Relaxed structures: Im-3m Na(110) on P41212 Ti5Si4(001)

11 cells of Na(110) on 3 of Ti5Si4(001), with [1-13] along [100]; the film is strained by +2.1% and −3.7% in the plane and +1.4% along its normal. The learned potential PET-MAD placed the film on the substrate, for up to three pairs of terminations. DFT then relaxed up to 6 Å on each side of the interface, with the rest of the substrate held and the rest of the film rigid, and the same atoms of each slab alone.

The interface (Na44Si48Ti60), relaxed in r2SCAN+rVV10:
152
Lattice="6.6787 0 0 0 20.0362 0 0 0 35.84" pbc="T T F"
Ti 2.132 4.404 6.664
Ti 2.132 11.082 6.664
Ti 2.132 17.761 6.664
Si 6.331 4.856 7.122
Si 6.331 11.535 7.122
Si 6.331 18.213 7.122
Ti 4.28 6.627 7.239
Ti 4.28 13.306 7.239
Ti 4.28 19.984 7.239
Si 2.535 1.927 7.44
Si 2.535 8.606 7.44
Si 2.535 15.285 7.44
Ti 4.421 3.428 7.993
Ti 4.421 10.106 7.993
Ti 4.421 16.785 7.993
Ti 1.062 0.031 8.094
Ti 1.062 6.709 8.094
Ti 1.062 13.388 8.094
Si 5.739 1.372 8.711
Si 5.739 8.051 8.711
Si 5.739 14.729 8.711
Si 3 5.273 8.846
Si 3 11.952 8.846
Si 3 18.63 8.846
Ti 1.044 3.377 9.105
Ti 1.044 10.056 9.105
Ti 1.044 16.735 9.105
Ti 5.541 5.537 9.566
Ti 5.541 12.216 9.566
Ti 5.541 18.894 9.566
Ti 3.379 1.022 9.993
Ti 3.379 7.701 9.993
Ti 3.379 14.38 9.993
Si 5.352 3.057 10.344
Si 5.352 9.735 10.344
Si 5.352 16.414 10.344
Si 1.37 5.729 10.52
Si 1.37 12.407 10.52
Si 1.37 19.086 10.52
Ti 6.655 0.992 11.07
Ti 6.655 7.671 11.07
Ti 6.655 14.35 11.07
Ti 3.367 4.324 11.162
Ti 3.367 11.003 11.162
Ti 3.367 17.682 11.162
Si 1.964 2.391 11.666
Si 1.964 9.07 11.666
Si 1.964 15.749 11.666
Si 4.679 6.374 11.843
Si 4.679 13.053 11.843
Si 4.679 19.732 11.843
Ti 6.662 4.372 12.221
Ti 6.662 11.051 12.221
Ti 6.662 17.73 12.221
Ti 4.483 2.196 12.611
Ti 4.483 8.875 12.611
Ti 4.483 15.554 12.611
Ti 2.314 0.026 13.031
Ti 2.322 6.711 13.031
Ti 2.312 13.381 13.016
Si 0.321 2 13.373
Si 0.326 8.68 13.373
Si 0.32 15.359 13.373
Si 4.295 4.72 13.569
Si 4.3 11.395 13.569
Si 4.288 18.076 13.564
Ti 2.352 3.32 14.099
Ti 2.358 10 14.095
Ti 2.349 16.676 14.107
Ti 5.679 0.025 14.158
Ti 5.694 6.703 14.157
Ti 5.695 13.377 14.154
Si 0.975 5.328 14.728
Si 0.98 12.011 14.734
Si 0.956 18.683 14.726
Si 3.605 1.328 14.894
Si 3.628 8.014 14.896
Si 3.614 14.673 14.868
Ti 5.7 3.294 15.213
Ti 5.723 9.981 15.214
Ti 5.673 16.641 15.216
Ti 1.121 1.163 15.667
Ti 1.147 7.849 15.664
Ti 1.128 14.522 15.664
Ti 3.331 5.65 16.131
Ti 3.334 12.331 16.116
Ti 3.311 18.999 16.134
Si 1.41 3.725 16.432
Si 1.442 10.419 16.431
Si 1.371 17.084 16.427
Si 5.248 0.915 16.512
Si 5.289 7.612 16.513
Si 5.244 14.259 16.52
Ti 0.016 5.685 17.119
Ti 0.04 12.381 17.141
Ti 6.651 19.032 17.123
Ti 3.256 15.69 17.168
Ti 3.263 2.308 17.26
Ti 3.304 9 17.253
Si 4.838 4.164 17.768
Si 4.877 10.859 17.764
Si 4.801 17.508 17.823
Ti 6.668 2.331 17.934
Ti 0.043 9.038 17.943
Ti 6.617 15.716 17.934
Si 1.828 0.414 18.098
Si 1.863 7.111 18.096
Si 1.81 13.886 18.157
Na 2.393 11.341 19.41
Na 1.852 4.555 19.545
Na 4.74 6.702 19.457
Na 1.774 17.855 19.533
Na 4.588 19.956 19.483
Na 6.393 13.221 20.246
Na 3.647 15.135 20.194
Na 4.793 3.178 20.576
Na 1.899 8.212 20.738
Na 5.282 10.045 20.656
Na 1.363 1.207 20.799
Na 5.524 16.461 22.887
Na 3.433 5.518 23.214
Na 1.053 10.958 23.204
Na 1.68 14.582 23.235
Na 2.419 18.238 23.247
Na 0.045 3.655 23.331
Na 0.156 7.236 23.335
Na 4.645 12.772 23.333
Na 5.939 20.019 23.268
Na 3.092 1.863 23.552
Na 3.962 9.118 23.574
Na 1.12 0.848 26.309
Na 4.763 2.669 26.309
Na 1.727 4.491 26.309
Na 5.37 6.312 26.309
Na 2.334 8.134 26.309
Na 5.977 9.955 26.309
Na 2.941 11.777 26.309
Na 6.584 13.598 26.309
Na 3.548 15.419 26.309
Na 0.513 17.241 26.309
Na 4.155 19.062 26.309
Na 2.941 1.762 29.304
Na 6.584 3.584 29.304
Na 3.549 5.406 29.304
Na 0.513 7.227 29.304
Na 4.156 9.048 29.304
Na 1.12 10.87 29.304
Na 4.763 12.691 29.304
Na 1.727 14.513 29.304
Na 5.37 16.334 29.304
Na 2.334 18.156 29.304
Na 5.977 19.977 29.304

The strained slab of Im-3m Na(110) alone (Na44), relaxed in r2SCAN+rVV10:
44
Lattice="6.6787 0 0 0 20.0362 0 0 0 22.4" pbc="T T F"
Na 1.607 4.644 6.739
Na 5.243 6.467 6.748
Na 2.81 11.924 6.741
Na 6.46 13.758 6.747
Na 1.005 1.009 6.77
Na 4.647 2.819 6.764
Na 2.195 8.285 6.766
Na 5.845 10.112 6.758
Na 3.426 15.57 6.755
Na 0.387 17.406 6.764
Na 4.031 19.222 6.761
Na 5.916 0.022 9.706
Na 2.884 1.828 9.698
Na 6.529 3.662 9.688
Na 3.49 5.486 9.688
Na 0.432 7.309 9.7
Na 4.09 9.135 9.692
Na 1.057 10.941 9.697
Na 4.698 12.766 9.697
Na 1.655 14.593 9.696
Na 5.296 16.415 9.704
Na 2.269 18.249 9.7
Na 1.148 0.831 12.665
Na 4.79 2.652 12.665
Na 1.755 4.473 12.665
Na 5.398 6.295 12.665
Na 2.362 8.116 12.665
Na 6.005 9.938 12.665
Na 2.969 11.759 12.665
Na 6.612 13.581 12.665
Na 3.576 15.402 12.665
Na 0.54 17.224 12.665
Na 4.183 19.045 12.665
Na 2.969 1.745 15.661
Na 6.612 3.567 15.661
Na 3.576 5.388 15.661
Na 0.541 7.21 15.661
Na 4.184 9.031 15.661
Na 1.148 10.853 15.661
Na 4.791 12.674 15.661
Na 1.755 14.496 15.661
Na 5.398 16.317 15.661
Na 2.362 18.139 15.661
Na 6.005 19.96 15.661

The interface (Na44Si48Ti60), relaxed in r2SCAN+rVV10:
152
Lattice="6.6787 0 0 0 20.0362 0 0 0 35.84" pbc="T T F"
Si 5.155 2.876 6.815
Si 5.155 9.555 6.815
Si 5.155 16.233 6.815
Ti 3.333 1.014 6.903
Ti 3.333 7.693 6.903
Ti 3.333 14.372 6.903
Si 1.514 5.889 7.194
Si 1.514 12.567 7.194
Si 1.514 19.246 7.194
Ti 6.627 1.047 7.657
Ti 3.359 4.354 7.721
Ti 6.627 7.726 7.657
Ti 3.359 11.033 7.721
Ti 6.627 14.404 7.657
Ti 3.359 17.712 7.721
Si 1.943 2.44 8.371
Si 4.739 6.331 8.441
Si 1.943 9.119 8.371
Si 4.739 13.01 8.441
Si 1.943 15.797 8.371
Si 4.739 19.689 8.441
Ti 6.653 4.37 8.713
Ti 6.653 11.049 8.713
Ti 6.653 17.728 8.713
Ti 4.477 2.185 9.23
Ti 4.477 8.864 9.23
Ti 4.477 15.543 9.23
Ti 2.342 0.051 9.67
Ti 2.342 6.73 9.67
Ti 2.342 13.409 9.67
Si 0.281 2.024 9.995
Si 0.281 8.703 9.995
Si 0.281 15.382 9.995
Si 4.305 4.701 10.132
Si 4.305 11.38 10.132
Si 4.305 18.059 10.132
Ti 2.358 3.323 10.728
Ti 2.358 10.002 10.728
Ti 2.358 16.68 10.728
Ti 5.69 0.028 10.779
Ti 5.69 6.707 10.779
Ti 5.69 13.386 10.779
Si 0.943 5.302 11.305
Si 0.943 11.981 11.305
Si 0.943 18.659 11.305
Si 3.647 1.339 11.498
Si 3.647 8.018 11.498
Si 3.647 14.696 11.498
Ti 5.646 3.322 11.863
Ti 5.646 10.001 11.863
Ti 5.646 16.68 11.863
Ti 1.143 1.143 12.253
Ti 1.143 7.822 12.253
Ti 1.143 14.501 12.253
Ti 3.322 5.646 12.642
Ti 3.322 12.325 12.642
Ti 3.322 19.003 12.642
Si 1.337 3.653 13.02
Si 1.342 10.332 13.03
Si 1.341 17.012 13.028
Si 5.308 0.954 13.2
Si 5.307 7.633 13.201
Si 5.308 14.311 13.203
Ti 0.025 5.688 13.718
Ti 0.031 12.366 13.719
Ti 0.024 19.043 13.718
Ti 3.312 2.34 13.805
Ti 3.317 9.019 13.816
Ti 3.313 15.697 13.816
Si 4.695 4.293 14.344
Si 4.705 10.973 14.348
Si 4.695 17.653 14.352
Si 2.017 0.28 14.524
Si 2.018 6.962 14.526
Si 2.02 13.637 14.538
Ti 0.031 2.338 14.869
Ti 0.03 9.01 14.883
Ti 0.03 15.699 14.874
Ti 2.185 4.479 15.298
Ti 2.203 11.149 15.319
Ti 2.19 17.839 15.319
Ti 4.397 6.643 15.774
Ti 4.402 13.32 15.771
Ti 4.393 20.015 15.767
Si 6.301 4.744 16.009
Si 6.325 11.423 16.019
Si 6.304 18.108 16.018
Si 2.374 1.972 16.162
Si 2.375 8.643 16.18
Si 2.366 15.334 16.178
Ti 4.397 3.299 16.774
Ti 4.432 9.955 16.759
Ti 4.39 16.668 16.786
Ti 1.04 6.566 16.853
Ti 1.097 13.23 16.895
Ti 1.06 19.931 16.86
Si 5.872 14.778 17.421
Si 5.864 1.42 17.454
Ti 0.93 3.443 17.619
Si 5.83 8.044 17.553
Si 3.013 5.209 17.685
Ti 0.886 10.074 17.652
Ti 0.915 16.814 17.654
Si 3.052 11.811 17.764
Si 2.993 18.555 17.775
Ti 5.525 12.323 18.228
Ti 5.457 18.998 18.212
Ti 5.474 5.498 18.264
Na 3.219 7.835 18.992
Na 3.23 14.466 19.034
Na 3.176 1.253 19.086
Na 4.992 10.034 20.197
Na 6.016 2.572 20.264
Na 0.388 7.422 20.298
Na 0.004 15.131 20.288
Na 3.92 17.221 20.342
Na 1.118 18.986 20.319
Na 2.539 4.485 20.431
Na 1.644 11.66 20.389
Na 4.896 19.861 22.613
Na 3.825 7.067 22.744
Na 5.944 12.646 22.816
Na 2.582 14.345 22.944
Na 1.399 1.567 23.035
Na 0.576 5.249 23.161
Na 4.326 3.408 23.292
Na 0.13 9.068 23.267
Na 3.182 10.597 23.311
Na 5.574 16.315 23.331
Na 1.978 17.887 23.374
Na 3.17 0.756 26.114
Na 6.205 2.578 26.114
Na 2.563 4.399 26.114
Na 5.598 6.221 26.114
Na 1.955 8.042 26.114
Na 4.991 9.864 26.114
Na 1.348 11.685 26.114
Na 4.384 13.507 26.114
Na 0.741 15.328 26.114
Na 3.777 17.15 26.114
Na 0.134 18.971 26.114
Na 1.349 1.663 29.11
Na 4.384 3.485 29.11
Na 0.741 5.306 29.11
Na 3.777 7.128 29.11
Na 0.134 8.949 29.11
Na 3.17 10.771 29.11
Na 6.206 12.592 29.11
Na 2.563 14.413 29.11
Na 5.599 16.235 29.11
Na 1.956 18.056 29.11
Na 4.991 19.878 29.11
